Relaxed point defects in BeB2S4 (I-4)

Each is one defect in a periodic cell, named by the atoms that it adds and removes. Nearby atoms may have rearranged, and its site needn't be the most stable one. Unless it was free, the lattice is the bulk crystal's, which may come from another functional.

One interstitial H atom (B20Be10HS40, charge +1), relaxed in r2SCAN:
71
Lattice="-4.7177 0 8.8967 -9.4353 4.7177 0 -7.0765 -7.0765 -4.4483" pbc="T T T"
S -12.985 -3.642 -3.324
S -15.321 -1.025 -3.314
B -11.776 0.069 -2.32
B -11.796 -4.712 -2.223
B -7.101 -4.692 -2.226
H -13.464 -1.988 -1.875
S -8.15 -5.901 -1.157
S -10.732 -3.499 -1.154
S -6.047 -3.475 -1.16
S -8.153 -1.174 -1.159
S -3.438 -1.177 -1.16
S -10.766 1.207 -1.155
S -15.477 -3.504 -1.145
S -12.795 -1.099 -1.075
Be -9.432 -4.71 0.005
B -16.538 -2.342 -0.007
B -7.101 -2.321 -0.003
Be -9.438 0.014 -0.014
Be -4.736 0.025 -0.008
B -11.823 2.392 -0.019
B -7.11 2.382 -0.017
B -11.748 -2.422 0.058
Be -14.265 0.094 0.053
S -10.656 -5.999 1.133
S -12.967 -3.415 1.137
S -8.242 -3.392 1.138
S -15.375 -1.288 1.136
S -10.652 -1.287 1.148
S -5.94 -1.271 1.136
S -12.968 1.329 1.134
S -8.249 1.324 1.131
S -3.523 1.321 1.133
S -10.661 3.435 1.128
B -18.889 -2.34 2.213
B -14.159 -2.334 2.225
B -9.439 -2.347 2.232
B -4.74 -2.328 2.223
B -9.458 2.374 2.208
S -13.107 -5.852 3.294
S -15.218 -3.542 3.283
S -10.51 -3.539 3.295
S -17.828 -1.137 3.286
S -13.099 -1.132 3.29
S -8.392 -1.128 3.29
S -3.671 -1.134 3.29
S -15.228 1.181 3.288
S -10.509 1.18 3.289
S -5.788 1.177 3.291
Be -11.814 -7.061 4.437
B -14.164 -4.699 4.437
B -9.449 -4.695 4.422
Be -16.511 -2.336 4.406
Be -11.804 -2.332 4.447
Be -7.08 -2.317 4.425
B -14.153 0.034 4.424
B -9.453 0.023 4.438
B -4.728 0.017 4.437
Be -11.809 2.381 4.436
Be -7.098 2.354 4.438
S -13.013 -3.638 5.58
S -8.304 -3.62 5.566
S -15.315 -1.036 5.562
S -10.606 -1.028 5.585
S -5.886 -1.034 5.583
S -13.015 1.085 5.581
S -8.298 1.077 5.585
S -10.607 3.679 5.583
B -11.81 0.03 6.666
B -7.09 0.021 6.665
S -10.752 1.234 7.745
S -12.873 3.541 7.742

One interstitial H atom (B20Be10HS40, charge -1), loosely relaxed in r2SCAN:
71
Lattice="-4.7177 0 8.8967 -9.4353 4.7177 0 -7.0765 -7.0765 -4.4483" pbc="T T T"
S -12.973 -3.681 -3.316
S -15.316 -0.997 -3.271
B -7.146 -4.787 -2.165
B -11.778 -4.735 -2.234
B -11.766 -0.023 -2.249
S -15.433 -3.53 -1.183
S -12.838 -1.21 -1.178
S -8.123 -1.209 -1.162
S -10.707 1.187 -1.162
S -8.181 -5.968 -1.105
S -6.072 -3.571 -1.075
S -10.715 -3.54 -1.145
S -3.395 -1.191 -1.146
Be -9.441 -4.751 0.05
B -16.51 -2.417 -0.009
B -11.78 -2.367 -0.029
B -7.087 -2.371 0.02
Be -14.144 -0.037 -0.005
Be -9.417 -0.007 -0.022
Be -4.706 -0.013 -0.007
B -7.059 2.341 -0.001
B -11.769 2.352 -0.025
S -12.933 -3.428 1.111
S -15.339 -1.348 1.117
S -10.633 -1.293 1.107
S -5.911 -1.312 1.135
S -12.934 1.293 1.118
S -8.209 1.273 1.137
S -3.505 1.277 1.13
S -10.601 3.405 1.114
S -10.597 -6.089 1.158
S -8.241 -3.411 1.162
B -18.759 -2.44 2.222
B -14.144 -2.39 2.215
B -4.708 -2.379 2.209
B -9.454 -2.348 2.219
B -9.412 2.339 2.2
S -10.54 -3.549 3.215
S -17.76 -1.285 3.236
S -13.059 -5.889 3.292
S -15.185 -3.603 3.286
S -13.099 -1.175 3.291
S -8.381 -1.167 3.301
S -3.648 -1.18 3.277
S -15.209 1.142 3.268
S -10.473 1.133 3.257
S -5.747 1.141 3.298
B -14.135 -4.743 4.438
Be -16.529 -2.382 4.358
Be -11.777 -2.39 4.431
Be -7.04 -2.354 4.418
Be -21.156 -2.349 4.424
B -14.16 -0.024 4.424
B -9.419 0.014 4.432
B -4.68 -0.014 4.446
Be -11.782 2.321 4.393
Be -7.051 2.35 4.422
B -9.885 -4.082 4.931
S -10.568 3.553 5.526
S -13.024 -3.69 5.6
S -8.161 -3.591 5.604
H -10.493 -3.329 5.591
S -15.299 -1.088 5.558
S -5.849 -1.067 5.572
S -10.592 -1.012 5.568
S -13.001 1.052 5.56
S -8.251 1.057 5.575
B -11.792 0.012 6.661
B -7.047 -0.008 6.662
S -10.723 1.187 7.748
S -12.823 3.471 7.745

One interstitial H atom (B20Be10HS40, atomic moments summing to 0.7 μB), loosely relaxed in r2SCAN:
71
Lattice="-4.7177 0 8.8967 -9.4353 4.7177 0 -7.0765 -7.0765 -4.4483" pbc="T T T"
S -12.975 -3.671 -3.314
S -8.3 -3.698 -3.285
S -15.307 -1.004 -3.272
B -7.138 -4.786 -2.157
B -11.774 -4.728 -2.225
B -11.782 -0.022 -2.233
S -15.43 -3.524 -1.186
S -12.863 -1.204 -1.151
S -8.123 -1.208 -1.163
S -3.399 -1.195 -1.152
S -10.714 1.186 -1.161
S -8.182 -5.972 -1.111
S -6.067 -3.572 -1.068
S -10.725 -3.526 -1.139
Be -9.443 -4.731 0.03
B -16.531 -2.439 -0.026
B -11.79 -2.354 -0.014
B -7.083 -2.36 0.017
Be -14.156 -0.004 0.027
Be -9.418 -0.007 -0.023
Be -4.706 -0.014 -0.006
B -7.045 2.343 -0.008
B -11.773 2.355 -0.029
S -10.592 -6.08 1.142
S -12.954 -3.414 1.118
S -10.64 -1.284 1.116
S -5.915 -1.306 1.137
S -12.933 1.299 1.129
S -8.206 1.287 1.124
S -3.508 1.273 1.143
S -10.6 3.411 1.105
S -8.25 -3.399 1.152
S -15.394 -1.377 1.169
B -18.759 -2.457 2.143
B -4.71 -2.372 2.207
B -9.457 -2.34 2.22
B -9.414 2.346 2.192
B -14.15 -2.401 2.255
S -17.638 -1.311 3.118
S -10.537 -3.561 3.207
S -10.469 1.136 3.25
S -13.061 -5.887 3.29
S -15.179 -3.631 3.302
S -13.106 -1.18 3.305
S -8.38 -1.164 3.299
S -3.65 -1.177 3.272
S -15.208 1.144 3.272
S -5.753 1.148 3.297
Be -16.469 -2.43 4.404
Be -11.774 -2.398 4.439
Be -21.172 -2.33 4.427
Be -7.039 -2.344 4.416
B -14.164 -0.021 4.437
B -9.419 0.014 4.43
B -4.688 -0.017 4.436
Be -11.809 2.296 4.372
Be -7.058 2.347 4.426
B -14.127 -4.763 4.459
B -9.888 -4.078 4.929
S -10.57 3.517 5.503
S -8.155 -3.608 5.583
H -10.495 -3.333 5.595
S -15.301 -1.092 5.576
S -5.844 -1.065 5.574
S -10.593 -1.011 5.564
S -13.008 1.052 5.568
S -8.253 1.056 5.574
B -11.792 0.011 6.661
B -7.05 -0.01 6.661
S -10.719 1.191 7.742
S -12.782 3.532 7.755
